Relaxed structures from a DFT study of CH3CH2CH2CH3 adsorbed on Ru(10-11)

They can include metastable forms and reference structures, such as a clean host or a free molecule. Learned potentials proposed many of the starting structures, and made any amorphous part.

A slab (C4H10Ru56), relaxed in rev-vdW-DF2 with the first 28 atoms held:
70
Lattice="9.7555 0 0 -4.8777 9.4871 0 0 0 25" pbc="T T F"
Ru 3.493 0 6
Ru 8.371 1.355 6
Ru 3.493 2.711 6
Ru -1.385 4.066 6
Ru 3.493 5.421 6
Ru -1.385 6.777 6
Ru 3.493 8.132 6
Ru 0.866 0 6.343
Ru 5.743 1.355 6.343
Ru 0.866 2.711 6.343
Ru 5.744 4.066 6.343
Ru 0.866 5.421 6.343
Ru 5.744 6.777 6.343
Ru 0.866 8.132 6.343
Ru 7.241 0 8.058
Ru 2.363 1.355 8.058
Ru 7.241 2.711 8.058
Ru 2.363 4.066 8.058
Ru -2.515 5.421 8.058
Ru 2.363 6.777 8.058
Ru -2.515 8.132 8.058
Ru 4.614 0 8.401
Ru -0.264 1.355 8.401
Ru 4.614 2.711 8.401
Ru -0.264 4.066 8.401
Ru 4.614 5.421 8.401
Ru -0.264 6.777 8.401
Ru 4.614 8.132 8.401
Ru 1.227 0.009 10.154
Ru 6.106 1.363 10.157
Ru 1.226 2.719 10.154
Ru 6.102 4.074 10.153
Ru 1.225 5.431 10.154
Ru 6.104 6.786 10.153
Ru 1.227 8.142 10.155
Ru 8.353 0.005 10.488
Ru 3.482 1.363 10.487
Ru 8.353 2.715 10.489
Ru 3.477 4.074 10.486
Ru -1.401 5.425 10.487
Ru 3.475 6.783 10.489
Ru -1.395 8.137 10.487
Ru 5.006 0.008 12.146
Ru 0.144 1.36 12.142
Ru 5.01 2.721 12.147
Ru 0.134 4.07 12.148
Ru 5.013 5.43 12.147
Ru 0.131 6.78 12.146
Ru 5.02 8.14 12.143
Ru 2.35 0.007 12.432
Ru 7.229 1.371 12.444
Ru 2.347 2.718 12.432
Ru 7.221 4.082 12.429
Ru 2.343 5.42 12.428
Ru -2.53 6.784 12.431
Ru 2.349 8.132 12.444
H 2.494 8.117 14.546
H 7.338 1.173 14.623
H 4.57 9.326 15.188
H 4.506 6.733 15.266
C 7.793 1.155 15.648
H 2.962 5.922 15.619
C 2.852 8.1 15.62
H 8.426 2.049 15.736
C 3.588 6.794 15.872
C 3.691 9.349 15.858
H 1.914 8.145 16.2
H 6.941 1.247 16.339
H 3.873 6.708 16.933
H 4.086 9.323 16.89

A slab (C4H10Ru56), relaxed in rev-vdW-DF2 with the first 28 atoms held:
70
Lattice="9.7555 0 0 -4.8777 9.4871 0 0 0 25" pbc="T T F"
Ru 3.493 0 6
Ru 8.371 1.355 6
Ru 3.493 2.711 6
Ru -1.385 4.066 6
Ru 3.493 5.421 6
Ru -1.385 6.777 6
Ru 3.493 8.132 6
Ru 0.866 0 6.343
Ru 5.743 1.355 6.343
Ru 0.866 2.711 6.343
Ru 5.744 4.066 6.343
Ru 0.866 5.421 6.343
Ru 5.744 6.777 6.343
Ru 0.866 8.132 6.343
Ru 7.241 0 8.058
Ru 2.363 1.355 8.058
Ru 7.241 2.711 8.058
Ru 2.363 4.066 8.058
Ru -2.515 5.421 8.058
Ru 2.363 6.777 8.058
Ru -2.515 8.132 8.058
Ru 4.614 0 8.401
Ru -0.264 1.355 8.401
Ru 4.614 2.711 8.401
Ru -0.264 4.066 8.401
Ru 4.614 5.421 8.401
Ru -0.264 6.777 8.401
Ru 4.614 8.132 8.401
Ru 1.225 0.009 10.151
Ru 6.103 1.365 10.152
Ru 1.228 2.719 10.153
Ru 6.108 4.077 10.156
Ru 1.229 5.43 10.153
Ru 6.108 6.784 10.159
Ru 1.226 8.14 10.153
Ru 8.356 0.009 10.486
Ru 3.478 1.358 10.486
Ru 8.352 2.718 10.49
Ru 3.487 4.07 10.486
Ru -1.404 5.426 10.489
Ru 3.485 6.785 10.486
Ru -1.403 8.135 10.49
Ru 5.013 0.005 12.147
Ru 0.136 1.364 12.148
Ru 5.009 2.712 12.143
Ru 0.15 4.073 12.139
Ru 5.002 5.43 12.145
Ru 0.15 6.781 12.141
Ru 5.01 8.144 12.146
Ru 2.343 0.019 12.427
Ru 7.222 1.349 12.428
Ru 2.35 2.716 12.431
Ru 2.352 5.429 12.432
Ru 2.349 8.14 12.431
Ru 7.237 4.068 12.456
Ru -2.523 6.794 12.453
H -1.743 4.123 14.318
H -1.795 6.729 14.488
H 6.35 4.069 15.086
H 7.511 1.868 15.291
C 7.433 4.044 15.297
H 6.32 6.619 15.266
C -2.353 6.59 15.456
C 7.827 2.714 15.924
H -0.838 2.644 16.055
C -1.919 5.278 16.101
H -2.083 7.47 16.059
H -0.826 5.275 16.25
H 7.35 2.592 16.91
H -2.374 5.202 17.105

A slab (C4H10Ru56), relaxed in rev-vdW-DF2 with the first 28 atoms held:
70
Lattice="9.7555 0 0 -4.8777 9.4871 0 0 0 25" pbc="T T F"
Ru 3.493 0 6
Ru 8.371 1.355 6
Ru 3.493 2.711 6
Ru -1.385 4.066 6
Ru 3.493 5.421 6
Ru -1.385 6.777 6
Ru 3.493 8.132 6
Ru 0.866 0 6.343
Ru 5.743 1.355 6.343
Ru 0.866 2.711 6.343
Ru 5.744 4.066 6.343
Ru 0.866 5.421 6.343
Ru 5.744 6.777 6.343
Ru 0.866 8.132 6.343
Ru 7.241 0 8.058
Ru 2.363 1.355 8.058
Ru 7.241 2.711 8.058
Ru 2.363 4.066 8.058
Ru -2.515 5.421 8.058
Ru 2.363 6.777 8.058
Ru -2.515 8.132 8.058
Ru 4.614 0 8.401
Ru -0.264 1.355 8.401
Ru 4.614 2.711 8.401
Ru -0.264 4.066 8.401
Ru 4.614 5.421 8.401
Ru -0.264 6.777 8.401
Ru 4.614 8.132 8.401
Ru 1.226 0.008 10.156
Ru 6.104 1.363 10.153
Ru 1.225 2.72 10.152
Ru 6.102 4.075 10.153
Ru 1.226 5.431 10.153
Ru 6.106 6.786 10.159
Ru 1.226 8.141 10.154
Ru 8.358 0.007 10.487
Ru 3.474 1.36 10.489
Ru 8.354 2.719 10.487
Ru 3.476 4.07 10.486
Ru -1.403 5.427 10.489
Ru 3.482 6.783 10.487
Ru -1.403 8.138 10.49
Ru 5.018 0.005 12.146
Ru 0.133 1.369 12.147
Ru 5.012 2.715 12.147
Ru 0.135 4.077 12.148
Ru 5.008 5.422 12.145
Ru 0.143 6.785 12.142
Ru 5.007 8.139 12.147
Ru 2.355 0.017 12.441
Ru 7.222 1.362 12.429
Ru 2.345 2.729 12.428
Ru 7.221 4.063 12.429
Ru 2.347 5.429 12.431
Ru -2.523 6.775 12.446
Ru 2.346 8.14 12.43
H -2.742 6.783 14.627
H -2.567 9.362 14.627
H 4.956 8.259 14.846
H 0.175 1.293 14.971
H -1.151 7.382 15.238
C -2.231 7.369 15.438
C -2.827 8.762 15.548
C -4.341 8.769 15.722
C -0.053 0.68 15.862
H 8.607 0.648 15.966
H -2.414 6.778 16.35
H -2.34 9.323 16.365
H 5.152 8.151 16.599
H 0.36 1.205 16.738

A slab (C4H10Ru56), relaxed in rev-vdW-DF2 with the first 28 atoms held:
70
Lattice="9.7555 0 0 -4.8777 9.4871 0 0 0 25" pbc="T T F"
Ru 3.493 0 6
Ru 8.371 1.355 6
Ru 3.493 2.711 6
Ru -1.385 4.066 6
Ru 3.493 5.421 6
Ru -1.385 6.777 6
Ru 3.493 8.132 6
Ru 0.866 0 6.343
Ru 5.743 1.355 6.343
Ru 0.866 2.711 6.343
Ru 5.744 4.066 6.343
Ru 0.866 5.421 6.343
Ru 5.744 6.777 6.343
Ru 0.866 8.132 6.343
Ru 7.241 0 8.058
Ru 2.363 1.355 8.058
Ru 7.241 2.711 8.058
Ru 2.363 4.066 8.058
Ru -2.515 5.421 8.058
Ru 2.363 6.777 8.058
Ru -2.515 8.132 8.058
Ru 4.614 0 8.401
Ru -0.264 1.355 8.401
Ru 4.614 2.711 8.401
Ru -0.264 4.066 8.401
Ru 4.614 5.421 8.401
Ru -0.264 6.777 8.401
Ru 4.614 8.132 8.401
Ru 1.225 0.008 10.153
Ru 6.103 1.364 10.153
Ru 1.226 2.721 10.153
Ru 6.104 4.076 10.154
Ru 1.227 5.429 10.153
Ru 6.109 6.785 10.161
Ru 1.226 8.141 10.153
Ru 8.355 0.009 10.486
Ru 3.477 1.358 10.486
Ru 8.353 2.717 10.49
Ru 3.481 4.071 10.485
Ru -1.403 5.426 10.49
Ru 3.483 6.785 10.486
Ru -1.404 8.136 10.49
Ru 5.013 0.005 12.148
Ru 0.137 1.364 12.148
Ru 5.008 2.714 12.145
Ru 0.142 4.075 12.146
Ru 5.004 5.428 12.141
Ru 0.148 6.782 12.139
Ru 5.01 8.143 12.147
Ru 2.343 0.017 12.429
Ru 7.221 1.355 12.429
Ru 2.349 2.719 12.43
Ru 7.222 4.062 12.44
Ru 2.352 5.428 12.432
Ru 2.349 8.14 12.431
Ru -2.519 6.788 12.453
H -1.742 6.615 14.543
H 7.25 4.171 14.605
H -0.075 4.676 14.954
H -0.84 2.268 15.093
H 6.319 6.448 15.178
C -2.381 6.206 15.372
C -2.15 4.712 15.531
C -0.701 4.323 15.798
C -0.511 2.822 15.99
H 0.546 2.567 16.161
H 6.946 4.31 16.322
H -2.062 6.767 16.265
H -0.344 4.869 16.69
H -1.095 2.451 16.847

A slab (C4H10Ru56), relaxed in rev-vdW-DF2 with the first 28 atoms held:
70
Lattice="9.7555 0 0 -4.8777 9.4871 0 0 0 25" pbc="T T F"
Ru 3.493 0 6
Ru 8.371 1.355 6
Ru 3.493 2.711 6
Ru -1.385 4.066 6
Ru 3.493 5.421 6
Ru -1.385 6.777 6
Ru 3.493 8.132 6
Ru 0.866 0 6.343
Ru 5.743 1.355 6.343
Ru 0.866 2.711 6.343
Ru 5.744 4.066 6.343
Ru 0.866 5.421 6.343
Ru 5.744 6.777 6.343
Ru 0.866 8.132 6.343
Ru 7.241 0 8.058
Ru 2.363 1.355 8.058
Ru 7.241 2.711 8.058
Ru 2.363 4.066 8.058
Ru -2.515 5.421 8.058
Ru 2.363 6.777 8.058
Ru -2.515 8.132 8.058
Ru 4.614 0 8.401
Ru -0.264 1.355 8.401
Ru 4.614 2.711 8.401
Ru -0.264 4.066 8.401
Ru 4.614 5.421 8.401
Ru -0.264 6.777 8.401
Ru 4.614 8.132 8.401
Ru 1.226 0.008 10.153
Ru 6.102 1.363 10.151
Ru 1.224 2.719 10.152
Ru 6.103 4.075 10.153
Ru 1.228 5.432 10.158
Ru 6.106 6.785 10.153
Ru 1.227 8.14 10.157
Ru 8.35 0.004 10.492
Ru 3.478 1.365 10.486
Ru 8.354 2.713 10.487
Ru 3.474 4.074 10.491
Ru -1.395 5.425 10.486
Ru 3.473 6.783 10.492
Ru -1.393 8.139 10.485
Ru 5.006 0.015 12.143
Ru 0.138 1.358 12.148
Ru 5.011 2.721 12.148
Ru 0.131 4.067 12.145
Ru 5.024 5.431 12.143
Ru 0.122 6.782 12.144
Ru 5.026 8.136 12.141
Ru 2.349 0.008 12.432
Ru 7.221 1.378 12.428
Ru 2.344 2.708 12.429
Ru 7.226 4.075 12.431
Ru 2.35 5.417 12.448
Ru -2.526 6.784 12.433
Ru 2.356 8.145 12.455
H 1.924 8.097 14.42
H 2.095 5.508 14.645
H 3.668 8.215 14.951
H 7.37 0.91 15.245
H 3.802 5.682 15.211
C 2.624 8.225 15.309
C 2.751 5.689 15.537
C 7.165 0.079 15.942
H 6.103 0.135 16.222
H 2.586 4.823 16.194
C 2.367 7.008 16.197
H 1.304 6.989 16.491
H 7.773 0.246 16.845
H 2.949 7.131 17.128
